Relaxed structures from a DFT study of Re on Al's site at the 1/2⟨110⟩ edge dislocation in Al (Fm-3m)

They can include metastable forms and reference structures, such as a clean host or a free molecule. Learned potentials proposed many of the starting structures, and made any amorphous part.

The defect in the dipole's cell (Al743Re), relaxed in PBEsol with the first 506 atoms held:
744
Lattice="44.2214 0 0 0.0733 27.8419 2.4589 0 0 9.8355" pbc="T T T"
Al 5.705 1.381 0.748
Al 17.616 1.38 0.744
Al 8.663 1.494 0.717
Al 11.652 1.538 0.703
Al 14.649 1.497 0.713
Al 29.39 0.795 0.841
Al 26.454 0.918 0.82
Al 23.516 1.069 0.798
Al 44.054 1.094 0.795
Al 2.763 1.239 0.775
Al 20.571 1.227 0.774
Al 29.549 7.71 0.784
Al 32.38 7.662 0.786
Al 35.214 7.672 0.785
Al 38.047 7.735 0.78
Al 26.724 7.805 0.781
Al 40.875 7.838 0.775
Al 23.913 7.932 0.781
Al 43.688 7.966 0.775
Al 2.254 8.104 0.787
Al 21.132 8.079 0.795
Al 18.395 8.247 0.841
Al 4.997 8.258 0.827
Al 7.69 8.405 0.917
Al 15.707 8.394 0.939
Al 10.361 8.413 1.019
Al 13.035 8.398 1.031
Al 7.086 3.719 1.524
Al 16.238 3.718 1.517
Al 10.112 3.793 1.476
Al 13.195 3.79 1.47
Al 33.798 3.027 1.644
Al 27.994 3.139 1.628
Al 30.898 3.052 1.641
Al 36.697 3.073 1.636
Al 39.597 3.172 1.621
Al 25.085 3.265 1.61
Al 42.499 3.298 1.605
Al 1.188 3.435 1.587
Al 22.164 3.411 1.589
Al 4.118 3.578 1.564
Al 19.221 3.568 1.561
Al 30.992 10.008 1.591
Al 28.193 10.083 1.593
Al 25.406 10.202 1.598
Al 0.751 10.38 1.605
Al 22.637 10.352 1.61
Al 3.505 10.539 1.625
Al 19.889 10.521 1.634
Al 25.61 17.272 1.602
Al 22.864 17.443 1.628
Al 20.097 17.596 1.641
Al 6.101 17.719 1.649
Al 17.312 17.719 1.646
Al 8.904 17.8 1.65
Al 11.71 17.828 1.65
Al 14.514 17.8 1.649
Al 6.241 10.697 1.658
Al 17.155 10.689 1.668
Al 8.977 10.79 1.696
Al 11.7 10.8 1.716
Al 14.421 10.78 1.704
Al 11.655 6.036 2.095
Al 8.524 6.027 2.199
Al 14.783 6.018 2.173
Al 5.454 5.922 2.335
Al 17.883 5.912 2.322
Al 32.364 5.342 2.441
Al 29.497 5.393 2.436
Al 35.23 5.352 2.439
Al 38.097 5.42 2.431
Al 26.625 5.492 2.425
Al 40.967 5.527 2.42
Al 23.745 5.62 2.411
Al 43.842 5.652 2.407
Al 2.512 5.784 2.388
Al 20.845 5.761 2.386
Al 26.855 12.482 2.41
Al 24.095 12.63 2.425
Al 21.346 12.799 2.448
Al 24.37 19.717 2.442
Al 22.008 26.727 2.445
Al 4.394 26.88 2.424
Al 19.069 26.879 2.423
Al 7.321 27.003 2.404
Al 16.133 27.007 2.401
Al 4.802 12.976 2.467
Al 18.598 12.964 2.473
Al 7.563 13.094 2.491
Al 10.326 13.146 2.512
Al 13.083 13.143 2.515
Al 15.841 13.085 2.497
Al 21.592 19.866 2.459
Al 18.784 19.995 2.46
Al 7.463 20.091 2.46
Al 10.297 20.148 2.455
Al 13.13 20.15 2.454
Al 15.961 20.096 2.456
Al 27.911 26.417 2.5
Al 24.955 26.569 2.469
Al 22.045 1.147 3.245
Al 1.297 1.166 3.244
Al 4.233 1.311 3.221
Al 19.095 1.305 3.219
Al 7.181 1.444 3.191
Al 16.135 1.446 3.186
Al 10.153 1.526 3.166
Al 13.155 1.528 3.164
Al 30.964 7.679 3.245
Al 33.797 7.66 3.245
Al 36.631 7.697 3.241
Al 28.135 7.753 3.241
Al 39.463 7.782 3.236
Al 25.316 7.866 3.239
Al 42.284 7.9 3.233
Al 0.865 8.034 3.237
Al 22.517 8.003 3.244
Al 25.527 14.91 3.235
Al 30.859 0.752 3.307
Al 27.922 0.852 3.29
Al 24.986 0.992 3.268
Al 3.632 8.179 3.261
Al 19.757 8.16 3.271
Al 6.349 8.34 3.325
Al 17.047 8.333 3.343
Al 22.78 15.08 3.26
Al 20.027 15.244 3.281
Al 6.145 15.385 3.292
Al 17.263 15.379 3.293
Al 8.927 15.467 3.3
Al 11.709 15.494 3.305
Al 14.488 15.464 3.302
Al 26.151 21.96 3.344
Al 23.22 22.108 3.301
Al 20.329 22.245 3.282
Al 5.983 22.359 3.272
Al 8.851 22.444 3.263
Al 14.583 22.448 3.261
Al 17.453 22.364 3.269
Al 11.717 22.477 3.258
Al 9.027 8.428 3.433
Al 11.697 8.394 3.499
Al 14.37 8.41 3.452
Al 11.652 3.796 3.923
Al 2.65 3.506 4.036
Al 20.697 3.488 4.035
Al 17.735 3.647 4
Al 5.596 3.651 4.005
Al 8.59 3.769 3.958
Al 14.726 3.768 3.95
Al 32.348 3.03 4.102
Al 35.247 3.042 4.1
Al 29.447 3.089 4.094
Al 38.147 3.118 4.088
Al 26.541 3.199 4.078
Al 41.047 3.233 4.072
Al 23.627 3.337 4.059
Al 43.952 3.366 4.055
Al 29.592 10.04 4.051
Al 26.798 10.138 4.054
Al 24.019 10.274 4.062
Al 21.261 10.434 4.079
Al 2.13 10.458 4.072
Al 4.874 10.62 4.099
Al 18.521 10.609 4.109
Al 15.787 10.747 4.146
Al 7.609 10.757 4.136
Al 24.239 17.359 4.075
Al 21.483 17.522 4.095
Al 18.706 17.662 4.103
Al 7.502 17.765 4.108
Al 10.307 17.821 4.109
Al 13.113 17.821 4.108
Al 15.914 17.766 4.107
Al 24.828 24.307 4.126
Al 21.895 24.46 4.102
Al 4.472 24.598 4.084
Al 18.979 24.6 4.082
Al 7.372 24.71 4.068
Al 16.072 24.715 4.065
Al 10.271 24.779 4.057
Al 13.17 24.782 4.056
Al 10.341 10.801 4.169
Al 13.059 10.794 4.173
Al 10.096 6.039 4.586
Al 13.213 6.032 4.57
Al 6.968 5.985 4.738
Al 16.353 5.978 4.715
Al 19.376 5.836 4.822
Al 3.973 5.853 4.828
Al 11.724 27.094 4.846
Al 33.797 5.339 4.899
Al 28.062 5.438 4.89
Al 30.931 5.361 4.898
Al 36.663 5.38 4.894
Al 39.532 5.47 4.885
Al 25.187 5.554 4.878
Al 42.403 5.588 4.873
Al 1.063 5.718 4.858
Al 22.299 5.689 4.859
Al 28.239 12.423 4.863
Al 25.473 12.552 4.875
Al 22.72 12.714 4.894
Al 3.424 12.899 4.914
Al 19.973 12.884 4.919
Al 6.181 13.042 4.938
Al 17.221 13.032 4.944
Al 25.742 19.634 4.881
Al 22.986 19.793 4.912
Al 20.191 19.933 4.919
Al 6.047 20.046 4.921
Al 17.374 20.05 4.917
Al 8.88 20.126 4.916
Al 14.546 20.129 4.914
Al 11.713 20.156 4.913
Al 26.432 26.49 4.943
Al 23.481 26.648 4.915
Al 2.931 26.811 4.892
Al 20.538 26.804 4.893
Al 5.857 26.946 4.872
Al 17.601 26.947 4.871
Al 8.787 27.05 4.854
Al 14.664 27.054 4.852
Al 8.945 13.128 4.961
Al 14.462 13.121 4.967
Al 11.705 13.151 4.976
Al 8.663 1.494 5.635
Al 11.652 1.538 5.621
Al 14.649 1.497 5.631
Al 26.454 0.919 5.738
Al 23.516 1.069 5.716
Al 44.054 1.094 5.713
Al 2.763 1.239 5.692
Al 20.571 1.227 5.692
Al 5.705 1.381 5.666
Al 17.616 1.38 5.662
Al 29.549 7.71 5.702
Al 32.38 7.662 5.704
Al 35.214 7.672 5.702
Al 38.047 7.735 5.698
Al 26.724 7.805 5.698
Al 40.875 7.838 5.693
Al 23.913 7.932 5.698
Al 43.688 7.966 5.693
Al 2.254 8.104 5.704
Al 21.132 8.079 5.712
Al 4.997 8.258 5.745
Al 26.903 14.833 5.681
Al 24.154 14.994 5.707
Al 21.405 15.164 5.73
Al 4.758 15.325 5.746
Al 18.647 15.317 5.747
Al 21.772 22.178 5.749
Al 4.548 22.304 5.736
Al 18.89 22.308 5.734
Al 7.418 22.407 5.726
Al 16.018 22.412 5.723
Al 10.284 22.468 5.719
Al 13.15 22.47 5.718
Al 29.39 0.795 5.759
Al 18.395 8.247 5.759
Al 7.69 8.405 5.835
Al 7.536 15.433 5.756
Al 15.876 15.428 5.757
Al 10.318 15.488 5.762
Al 13.099 15.486 5.763
Al 24.678 22.036 5.776
Al 10.361 8.413 5.937
Al 13.035 8.397 5.948
Al 15.707 8.394 5.856
Al 7.086 3.719 6.442
Al 16.238 3.718 6.435
Al 10.112 3.792 6.393
Al 13.195 3.789 6.388
Al 27.994 3.139 6.546
Al 39.597 3.172 6.539
Al 25.085 3.265 6.528
Al 42.499 3.298 6.522
Al 1.188 3.435 6.505
Al 22.164 3.411 6.507
Al 4.118 3.578 6.481
Al 19.221 3.568 6.479
Al 30.992 10.008 6.509
Al 28.193 10.083 6.511
Al 25.406 10.202 6.516
Al 0.751 10.38 6.522
Al 22.637 10.352 6.528
Al 3.505 10.539 6.543
Al 25.61 17.272 6.52
Al 22.864 17.443 6.545
Al 20.435 24.532 6.55
Al 5.922 24.658 6.534
Al 17.525 24.662 6.532
Al 8.822 24.752 6.52
Al 11.72 24.79 6.514
Al 14.621 24.756 6.518
Al 33.798 3.027 6.561
Al 30.898 3.052 6.558
Al 36.697 3.073 6.554
Al 19.889 10.521 6.552
Al 6.241 10.697 6.576
Al 17.155 10.689 6.586
Al 8.977 10.79 6.614
Al 11.7 10.8 6.634
Al 14.421 10.78 6.622
Al 20.097 17.596 6.559
Al 6.101 17.719 6.567
Al 17.312 17.719 6.564
Al 8.904 17.8 6.567
Al 11.71 17.828 6.567
Al 14.514 17.8 6.566
Al 26.307 24.227 6.601
Al 23.359 24.385 6.572
Al 11.655 6.036 7.013
Al 8.525 6.027 7.116
Al 14.782 6.018 7.09
Al 17.883 5.912 7.24
Al 38.097 5.42 7.349
Al 26.625 5.492 7.343
Al 40.967 5.527 7.338
Al 23.745 5.62 7.328
Al 43.842 5.652 7.325
Al 2.512 5.784 7.306
Al 20.845 5.761 7.304
Al 5.454 5.922 7.253
Al 26.855 12.481 7.327
Al 24.095 12.63 7.343
Al 4.394 26.88 7.342
Al 19.069 26.879 7.341
Al 7.321 27.003 7.321
Al 16.133 27.007 7.319
Al 10.255 27.081 7.307
Al 13.195 27.084 7.307
Al 32.364 5.342 7.358
Al 29.497 5.393 7.354
Al 35.23 5.352 7.356
Al 21.346 12.799 7.365
Al 4.802 12.976 7.385
Al 18.598 12.964 7.391
Al 7.563 13.094 7.408
Al 10.326 13.146 7.43
Al 13.083 13.143 7.433
Al 15.841 13.085 7.415
Al 24.37 19.717 7.36
Al 21.592 19.866 7.376
Al 18.784 19.995 7.377
Al 7.463 20.091 7.377
Al 10.297 20.148 7.373
Al 13.13 20.15 7.372
Al 15.961 20.096 7.374
Al 27.911 26.417 7.418
Al 24.955 26.569 7.387
Al 22.008 26.727 7.363
Al 4.233 1.311 8.139
Al 19.095 1.305 8.136
Al 7.181 1.444 8.108
Al 16.135 1.446 8.104
Al 10.153 1.526 8.083
Al 13.154 1.528 8.081
Al 30.859 0.752 8.224
Al 27.922 0.852 8.207
Al 24.986 0.992 8.185
Al 22.045 1.147 8.163
Al 1.297 1.166 8.161
Al 30.964 7.68 8.162
Al 33.797 7.66 8.162
Al 36.631 7.697 8.159
Al 28.135 7.753 8.158
Al 39.463 7.782 8.153
Al 25.316 7.866 8.156
Al 42.284 7.9 8.15
Al 0.865 8.034 8.155
Al 22.518 8.003 8.161
Al 3.632 8.179 8.178
Al 19.757 8.159 8.188
Al 6.349 8.34 8.242
Al 25.527 14.91 8.153
Al 22.78 15.08 8.178
Al 20.027 15.244 8.198
Al 6.145 15.385 8.21
Al 17.263 15.379 8.211
Al 8.927 15.467 8.218
Al 11.709 15.494 8.223
Al 14.488 15.464 8.22
Al 23.22 22.108 8.219
Al 20.329 22.245 8.2
Al 5.983 22.359 8.19
Al 8.851 22.444 8.18
Al 14.583 22.448 8.178
Al 17.453 22.364 8.187
Al 11.717 22.477 8.176
Al 17.047 8.334 8.26
Al 26.151 21.96 8.262
Al 9.026 8.428 8.35
Al 11.697 8.394 8.416
Al 14.37 8.41 8.369
Al 11.652 3.796 8.841
Al 17.735 3.647 8.917
Al 5.597 3.651 8.922
Al 8.59 3.769 8.875
Al 14.726 3.768 8.867
Al 32.348 3.03 9.02
Al 35.247 3.042 9.017
Al 29.447 3.089 9.011
Al 38.147 3.118 9.005
Al 26.541 3.199 8.996
Al 41.047 3.233 8.989
Al 23.627 3.337 8.976
Al 43.952 3.366 8.972
Al 2.649 3.506 8.953
Al 20.697 3.488 8.953
Al 29.592 10.04 8.968
Al 26.798 10.138 8.971
Al 24.019 10.274 8.979
Al 21.261 10.434 8.996
Al 2.13 10.458 8.99
Al 4.874 10.62 9.017
Al 18.522 10.609 9.026
Al 24.239 17.359 8.993
Al 21.483 17.522 9.012
Al 18.706 17.662 9.021
Al 7.502 17.765 9.025
Al 10.307 17.821 9.026
Al 13.113 17.821 9.025
Al 15.914 17.766 9.024
Al 24.828 24.307 9.044
Al 21.895 24.46 9.019
Al 4.472 24.598 9.001
Al 18.979 24.6 8.999
Al 7.372 24.71 8.985
Al 16.072 24.715 8.983
Al 10.271 24.779 8.975
Al 13.17 24.782 8.974
Al 15.787 10.747 9.063
Al 7.609 10.757 9.053
Al 10.341 10.801 9.086
Al 13.059 10.794 9.09
Al 10.095 6.039 9.503
Al 13.213 6.032 9.488
Al 16.352 5.978 9.631
Al 19.376 5.836 9.739
Al 3.973 5.853 9.745
Al 6.968 5.985 9.654
Al 33.797 5.339 9.816
Al 28.062 5.438 9.807
Al 30.931 5.361 9.815
Al 36.663 5.38 9.811
Al 39.532 5.47 9.802
Al 25.187 5.554 9.795
Al 42.403 5.588 9.79
Al 1.063 5.718 9.775
Al 22.299 5.689 9.777
Al 28.239 12.423 9.78
Al 25.473 12.552 9.792
Al 22.72 12.714 9.812
Al 3.424 12.899 9.832
Al 19.973 12.884 9.837
Al 25.742 19.634 9.798
Al 22.986 19.793 9.829
Al 20.191 19.933 9.836
Al 6.047 20.046 9.838
Al 17.374 20.05 9.834
Al 8.88 20.126 9.833
Al 14.546 20.129 9.831
Al 11.713 20.156 9.83
Al 23.481 26.648 9.833
Al 2.931 26.811 9.81
Al 20.538 26.804 9.81
Al 5.857 26.946 9.79
Al 17.601 26.948 9.788
Al 8.787 27.05 9.771
Al 11.724 27.094 9.764
Al 14.664 27.054 9.77
Al 6.181 13.042 9.855
Al 17.221 13.032 9.861
Al 8.945 13.128 9.878
Al 14.462 13.122 9.884
Al 11.705 13.151 9.893
Al 26.432 26.49 9.86
Al 26.903 14.833 10.599
Al 24.154 14.994 10.624
Al 21.405 15.164 10.648
Al 7.418 22.407 10.643
Al 16.018 22.412 10.64
Al 10.284 22.468 10.636
Al 13.15 22.47 10.635
Al 4.758 15.325 10.664
Al 18.647 15.317 10.664
Al 7.536 15.433 10.673
Al 15.876 15.428 10.674
Al 10.318 15.488 10.68
Al 13.099 15.486 10.681
Al 24.677 22.036 10.693
Al 21.772 22.178 10.667
Al 4.548 22.304 10.654
Al 18.89 22.308 10.651
Al 17.525 24.662 11.449
Al 8.822 24.751 11.437
Al 11.72 24.79 11.431
Al 14.621 24.756 11.435
Al 26.307 24.227 11.519
Al 23.359 24.385 11.489
Al 20.435 24.532 11.468
Al 5.922 24.658 11.452
Al 10.255 27.081 12.225
Al 13.195 27.084 12.224
Al 35.274 0.732 0.847
Al 38.195 0.817 0.829
Al 41.119 0.944 0.809
Al 32.335 0.724 0.852
Al 31.091 17.034 1.542
Al 33.824 17.031 1.547
Al 33.798 9.992 1.59
Al 36.606 10.027 1.592
Al 39.402 10.113 1.594
Al 42.194 10.239 1.595
Al 28.348 17.111 1.571
Al 36.534 17.082 1.571
Al 39.244 17.2 1.582
Al 41.975 17.314 1.627
Al 0.522 17.461 1.635
Al 3.304 17.6 1.645
Al 32.487 19.418 2.219
Re 37.811 19.328 2.323
Al 29.8 19.409 2.301
Al 35.196 19.446 2.253
Al 32.407 12.326 2.394
Al 35.192 12.335 2.4
Al 29.628 12.377 2.399
Al 37.968 12.435 2.403
Al 40.738 12.517 2.414
Al 43.509 12.657 2.425
Al 2.047 12.82 2.444
Al 27.108 19.547 2.394
Al 40.433 19.603 2.412
Al 43.231 19.737 2.449
Al 1.467 26.74 2.442
Al 1.81 19.869 2.462
Al 4.632 19.993 2.463
Al 30.88 26.312 2.528
Al 33.888 26.264 2.534
Al 36.866 26.289 2.517
Al 39.801 26.425 2.481
Al 42.757 26.596 2.461
Al 31.039 14.687 3.194
Al 33.791 14.659 3.189
Al 36.556 14.739 3.204
Al 28.281 14.771 3.211
Al 39.318 14.841 3.225
Al 42.087 14.926 3.247
Al 33.806 0.716 3.312
Al 36.737 0.77 3.3
Al 39.659 0.88 3.276
Al 42.585 1.019 3.26
Al 0.613 15.099 3.266
Al 3.373 15.257 3.281
Al 41.536 21.974 3.3
Al 0.23 22.114 3.29
Al 3.112 22.243 3.28
Al 38.512 21.711 3.382
Al 29.185 21.823 3.464
Al 32.291 21.783 3.605
Al 35.305 21.818 3.646
Al 32.395 9.991 4.049
Al 35.2 9.998 4.05
Al 38.005 10.062 4.048
Al 32.431 17.012 4.001
Al 35.126 17.004 4.014
Al 29.712 17.06 4.015
Al 37.878 17.14 3.977
Al 26.977 17.187 4.047
Al 40.804 10.167 4.052
Al 43.586 10.306 4.056
Al 40.661 17.183 4.07
Al 43.381 17.374 4.094
Al 1.915 17.534 4.099
Al 4.701 17.665 4.107
Al 39.908 24.142 4.123
Al 42.866 24.321 4.113
Al 1.567 24.466 4.097
Al 30.802 24.046 4.216
Al 36.954 24 4.185
Al 27.791 24.151 4.165
Al 33.831 24.048 4.254
Al 36.488 19.461 4.638
Al 31.137 19.402 4.709
Al 33.819 19.423 4.667
Al 39.135 19.443 4.78
Al 28.452 19.463 4.814
Al 31.015 12.344 4.857
Al 33.797 12.322 4.856
Al 36.58 12.355 4.855
Al 39.357 12.447 4.86
Al 42.128 12.581 4.879
Al 0.669 12.737 4.895
Al 41.838 19.639 4.886
Al 0.406 19.804 4.916
Al 3.218 19.933 4.922
Al 41.275 26.507 4.92
Al 44.221 26.665 4.907
Al 32.363 26.295 5.006
Al 35.382 26.28 4.991
Al 29.388 26.358 4.978
Al 38.336 26.368 4.956
Al 38.197 0.816 5.749
Al 41.124 0.95 5.726
Al 29.656 14.719 5.662
Al 32.412 14.662 5.651
Al 35.173 14.667 5.655
Al 37.94 14.73 5.666
Al 40.705 14.852 5.699
Al 43.46 15.014 5.72
Al 1.993 15.179 5.734
Al 42.985 22.033 5.741
Al 1.671 22.18 5.742
Al 32.332 0.723 5.771
Al 35.272 0.733 5.768
Al 27.645 21.885 5.849
Al 40.025 21.869 5.781
Al 30.751 21.79 6.009
Al 36.992 21.784 5.988
Al 33.824 21.777 6.118
Al 36.524 17.055 6.409
Al 33.798 9.988 6.508
Al 36.604 10.026 6.508
Al 39.405 10.112 6.51
Al 42.197 10.233 6.512
Al 31.08 17.029 6.465
Al 33.793 17.006 6.461
Al 28.344 17.111 6.49
Al 39.257 17.145 6.453
Al 42.001 17.296 6.545
Al 3.022 24.534 6.548
Al 0.529 17.458 6.556
Al 3.308 17.6 6.561
Al 29.295 24.083 6.648
Al 38.439 24.098 6.624
Al 41.395 24.243 6.562
Al 0.112 24.395 6.557
Al 32.332 24.026 6.717
Al 35.417 24.003 6.677
Al 32.472 19.414 7.141
Al 35.147 19.395 7.12
Al 29.794 19.41 7.223
Al 32.406 12.325 7.316
Al 35.189 12.329 7.318
Al 29.627 12.378 7.32
Al 37.97 12.398 7.32
Al 40.744 12.505 7.333
Al 43.509 12.66 7.345
Al 37.809 19.414 7.26
Al 27.104 19.546 7.312
Al 2.046 12.821 7.364
Al 40.496 19.578 7.351
Al 43.242 19.732 7.369
Al 1.817 19.867 7.378
Al 4.632 19.992 7.381
Al 36.862 26.312 7.439
Al 39.813 26.445 7.395
Al 42.754 26.593 7.367
Al 1.467 26.739 7.356
Al 30.878 26.31 7.457
Al 33.883 26.267 7.463
Al 31.039 14.691 8.113
Al 33.796 14.661 8.105
Al 36.558 14.688 8.112
Al 28.279 14.771 8.129
Al 39.326 14.778 8.139
Al 33.8 0.718 8.229
Al 36.735 0.768 8.22
Al 39.658 0.881 8.197
Al 42.589 1.022 8.18
Al 42.076 14.946 8.169
Al 0.609 15.107 8.187
Al 3.373 15.257 8.198
Al 41.572 21.99 8.203
Al 0.239 22.118 8.199
Al 3.115 22.244 8.199
Al 38.59 21.832 8.334
Al 29.179 21.826 8.376
Al 35.507 21.711 8.532
Al 32.331 21.766 8.55
Al 32.461 17.024 8.921
Al 35.18 17.002 8.921
Al 37.898 17.04 8.871
Al 29.721 17.061 8.935
Al 32.395 9.991 8.967
Al 35.202 10.004 8.969
Al 38.005 10.063 8.968
Al 40.801 10.173 8.971
Al 43.586 10.306 8.976
Al 26.98 17.186 8.964
Al 40.6 17.233 8.987
Al 43.349 17.393 9.016
Al 1.909 17.532 9.019
Al 4.7 17.664 9.025
Al 39.943 24.188 9.045
Al 42.884 24.338 9.017
Al 1.574 24.471 9.013
Al 30.808 24.032 9.14
Al 36.947 24.028 9.115
Al 27.792 24.152 9.08
Al 33.918 23.983 9.162
Al 31.147 19.401 9.634
Al 33.839 19.416 9.587
Al 36.508 19.294 9.708
Al 28.456 19.463 9.728
Al 31.018 12.348 9.776
Al 33.799 12.327 9.775
Al 36.583 12.365 9.779
Al 39.352 12.455 9.789
Al 42.125 12.588 9.798
Al 0.666 12.742 9.812
Al 39.114 19.529 9.831
Al 41.838 19.683 9.824
Al 0.406 19.802 9.835
Al 3.218 19.932 9.84
Al 41.289 26.522 9.844
Al 44.227 26.671 9.822
Al 32.386 26.268 9.916
Al 35.381 26.276 9.913
Al 29.39 26.355 9.895
Al 38.338 26.365 9.882
Al 29.66 14.723 10.578
Al 32.423 14.677 10.564
Al 35.176 14.67 10.573
Al 37.938 14.787 10.598
Al 40.699 14.864 10.616
Al 43.45 15.027 10.633
Al 1.991 15.181 10.651
Al 40.146 21.938 10.688
Al 43.03 22.063 10.663
Al 1.676 22.18 10.661
Al 27.646 21.884 10.767
Al 37.082 21.649 10.902
Al 30.742 21.789 10.921
Al 33.879 21.762 11.006
Al 38.437 24.031 11.53
Al 41.422 24.266 11.499
Al 0.115 24.403 11.478
Al 3.021 24.534 11.468
Al 32.34 24.016 11.61
Al 35.457 23.966 11.598
Al 29.287 24.085 11.568
